Relaxed structures from a DFT study of NH2 adsorbed on Ru(0001) precovered with 2.0 tmm per nm²

They can include metastable forms and reference structures, such as a clean host or a free molecule. Learned potentials proposed many of the starting structures, and made any amorphous part.

A slab (C8H14NRu64), relaxed in rev-vdW-DF2 with the first 32 atoms held:
87
Lattice="10.8425 0 0 -5.4212 9.3898 0 0 0 22.5" pbc="T T F"
Ru 0 1.565 6
Ru 2.711 1.565 6
Ru 5.421 1.565 6
Ru 8.132 1.565 6
Ru -1.355 3.912 6
Ru 1.355 3.912 6
Ru 4.066 3.912 6
Ru 6.777 3.912 6
Ru -2.711 6.26 6
Ru 0 6.26 6
Ru 2.711 6.26 6
Ru 5.421 6.26 6
Ru -4.066 8.607 6
Ru -1.355 8.607 6
Ru 1.355 8.607 6
Ru 4.066 8.607 6
Ru 1.355 0.783 8.138
Ru 4.066 0.783 8.138
Ru 6.777 0.783 8.138
Ru 9.487 0.783 8.138
Ru 0 3.13 8.138
Ru 2.711 3.13 8.138
Ru 5.421 3.13 8.138
Ru 8.132 3.13 8.138
Ru -1.355 5.477 8.138
Ru 1.355 5.477 8.138
Ru 4.066 5.477 8.138
Ru 6.777 5.477 8.138
Ru -2.711 7.825 8.138
Ru 0 7.825 8.138
Ru 2.711 7.825 8.138
Ru 5.421 7.825 8.138
Ru 0 1.55 10.268
Ru 2.722 1.562 10.259
Ru 5.419 1.567 10.26
Ru 8.145 1.564 10.265
Ru -1.359 3.912 10.27
Ru 1.366 3.913 10.278
Ru 4.074 3.902 10.262
Ru 6.783 3.91 10.282
Ru -2.714 6.25 10.261
Ru 0.002 6.25 10.266
Ru 2.718 6.256 10.268
Ru 5.43 6.256 10.267
Ru -4.06 8.598 10.263
Ru -1.357 8.6 10.277
Ru 1.367 8.595 10.261
Ru 4.068 8.604 10.253
Ru 1.361 0.767 12.3
Ru 6.784 0.782 12.294
Ru -0.011 3.083 12.289
Ru 8.136 3.135 12.323
Ru 4.07 5.471 12.301
Ru 6.81 5.48 12.318
Ru -2.701 7.802 12.313
Ru -0.006 7.859 12.298
Ru 4.066 0.758 12.37
Ru 9.481 0.785 12.382
Ru 2.694 3.135 12.359
Ru 5.446 3.139 12.369
Ru -1.324 5.472 12.413
Ru 1.304 5.474 12.359
Ru 2.699 7.814 12.373
Ru 5.437 7.81 12.376
N 0.028 5.42 14.05
C 4.05 0.905 14.533
C 4.064 2.357 14.516
C 2.812 3.093 14.519
C 5.325 3.074 14.531
C 2.806 7.857 14.539
C 5.32 7.872 14.543
C 4.059 8.593 14.531
C 9.473 0.655 14.553
H 0.021 4.587 14.647
H 0.009 6.24 14.664
H 4.954 0.435 14.941
H 3.132 0.451 14.928
H 1.953 2.544 14.928
H 6.179 2.513 14.931
H 2.874 4.119 14.905
H 5.279 4.096 14.928
H 2.871 6.835 14.929
H 5.271 6.852 14.941
H -4.669 8.432 14.944
H 1.949 8.408 14.948
H -0.462 1.118 14.958
H 8.559 1.112 14.951

A slab (C8H14NRu64), relaxed in rev-vdW-DF2 with the first 32 atoms held:
87
Lattice="10.8425 0 0 -5.4212 9.3898 0 0 0 22.5" pbc="T T F"
Ru 0 1.565 6
Ru 2.711 1.565 6
Ru 5.421 1.565 6
Ru 8.132 1.565 6
Ru -1.355 3.912 6
Ru 1.355 3.912 6
Ru 4.066 3.912 6
Ru 6.777 3.912 6
Ru -2.711 6.26 6
Ru 0 6.26 6
Ru 2.711 6.26 6
Ru 5.421 6.26 6
Ru -4.066 8.607 6
Ru -1.355 8.607 6
Ru 1.355 8.607 6
Ru 4.066 8.607 6
Ru 1.355 0.783 8.138
Ru 4.066 0.783 8.138
Ru 6.777 0.783 8.138
Ru 9.487 0.783 8.138
Ru 0 3.13 8.138
Ru 2.711 3.13 8.138
Ru 5.421 3.13 8.138
Ru 8.132 3.13 8.138
Ru -1.355 5.477 8.138
Ru 1.355 5.477 8.138
Ru 4.066 5.477 8.138
Ru 6.777 5.477 8.138
Ru -2.711 7.825 8.138
Ru 0 7.825 8.138
Ru 2.711 7.825 8.138
Ru 5.421 7.825 8.138
Ru 0.007 1.565 10.268
Ru 2.719 1.562 10.262
Ru 5.422 1.565 10.262
Ru 8.136 1.566 10.268
Ru -1.351 3.894 10.257
Ru 1.36 3.903 10.279
Ru 4.072 3.898 10.264
Ru 6.781 3.904 10.276
Ru -2.714 6.259 10.266
Ru 0.016 6.258 10.267
Ru 2.711 6.259 10.263
Ru 5.431 6.261 10.263
Ru -4.065 8.603 10.264
Ru -1.351 8.609 10.279
Ru 1.363 8.601 10.264
Ru 4.068 8.603 10.251
Ru 1.356 0.774 12.306
Ru 6.782 0.772 12.305
Ru -1.35 5.532 12.288
Ru 1.342 5.485 12.315
Ru 4.068 5.459 12.292
Ru 6.802 5.488 12.313
Ru -2.704 7.812 12.315
Ru -0.003 7.815 12.314
Ru 9.487 0.739 12.366
Ru 4.07 0.758 12.368
Ru -0.051 3.146 12.386
Ru 2.685 3.129 12.361
Ru 5.456 3.131 12.36
Ru 8.185 3.152 12.383
Ru 2.695 7.788 12.368
Ru 5.438 7.788 12.369
N -1.353 3.371 14.048
C 9.482 0.411 14.514
C 4.074 0.892 14.528
C 4.077 2.344 14.511
C 2.82 3.07 14.522
C 5.336 3.067 14.519
C 2.802 7.633 14.534
C 5.325 7.637 14.537
C 4.063 8.344 14.519
H -1.357 4.266 14.55
H -1.36 2.623 14.744
H 3.163 0.429 14.93
H 4.986 0.426 14.923
H -0.445 0.848 14.939
H 8.563 0.845 14.935
H 1.961 2.515 14.92
H 6.196 2.509 14.91
H 2.877 4.09 14.925
H 5.287 4.086 14.924
H 2.848 6.594 14.884
H 5.282 6.599 14.889
H -4.672 8.188 14.966
H 1.953 8.178 14.963

A slab (C8H14NRu64), relaxed in rev-vdW-DF2 with the first 32 atoms held:
87
Lattice="10.8425 0 0 -5.4212 9.3898 0 0 0 22.5" pbc="T T F"
Ru 0 1.565 6
Ru 2.711 1.565 6
Ru 5.421 1.565 6
Ru 8.132 1.565 6
Ru -1.355 3.912 6
Ru 1.355 3.912 6
Ru 4.066 3.912 6
Ru 6.777 3.912 6
Ru -2.711 6.26 6
Ru 0 6.26 6
Ru 2.711 6.26 6
Ru 5.421 6.26 6
Ru -4.066 8.607 6
Ru -1.355 8.607 6
Ru 1.355 8.607 6
Ru 4.066 8.607 6
Ru 1.355 0.783 8.138
Ru 4.066 0.783 8.138
Ru 6.777 0.783 8.138
Ru 9.487 0.783 8.138
Ru 0 3.13 8.138
Ru 2.711 3.13 8.138
Ru 5.421 3.13 8.138
Ru 8.132 3.13 8.138
Ru -1.355 5.477 8.138
Ru 1.355 5.477 8.138
Ru 4.066 5.477 8.138
Ru 6.777 5.477 8.138
Ru -2.711 7.825 8.138
Ru 0 7.825 8.138
Ru 2.711 7.825 8.138
Ru 5.421 7.825 8.138
Ru 6.769 3.913 10.246
Ru -0.004 1.555 10.269
Ru 2.711 1.556 10.265
Ru 5.43 1.56 10.275
Ru 8.141 1.557 10.269
Ru -1.345 3.906 10.263
Ru 1.354 3.909 10.267
Ru 4.076 3.908 10.257
Ru -2.708 6.244 10.272
Ru 0.015 6.252 10.261
Ru 2.718 6.257 10.27
Ru 5.424 6.256 10.261
Ru -4.074 8.609 10.273
Ru -1.35 8.613 10.265
Ru 1.371 8.6 10.264
Ru 4.068 8.602 10.274
Ru 4.001 0.79 12.349
Ru 6.799 0.792 12.309
Ru 9.509 0.795 12.328
Ru -0.008 3.107 12.32
Ru 8.163 3.101 12.302
Ru 2.69 3.167 12.293
Ru -1.349 5.442 12.303
Ru -2.73 7.792 12.279
Ru -0.045 7.846 12.338
Ru 5.42 7.842 12.322
Ru 1.385 0.779 12.404
Ru 5.441 3.099 12.361
Ru 1.331 5.464 12.381
Ru 4.098 5.479 12.377
Ru 6.825 5.462 12.36
Ru 2.704 7.849 12.387
N 2.721 0.754 14.049
C 5.596 3.151 14.518
C 5.705 4.596 14.498
C 6.988 5.261 14.518
C 4.496 5.401 14.506
C 1.046 5.716 14.519
C 1.067 7.173 14.505
C -0.185 7.888 14.494
C 2.311 7.93 14.526
H 2.666 1.579 14.655
H -2.704 9.319 14.658
H 7.841 4.647 14.836
H 0.086 5.293 14.847
H 6.482 2.615 14.882
H 4.665 2.764 14.947
H 4.666 6.416 14.884
H -1.056 7.326 14.857
H -0.153 8.922 14.857
H 2.188 8.971 14.857
H 3.645 4.911 14.991
H 1.885 5.232 15.023
H 6.993 6.264 14.96
H 3.147 7.446 15.032
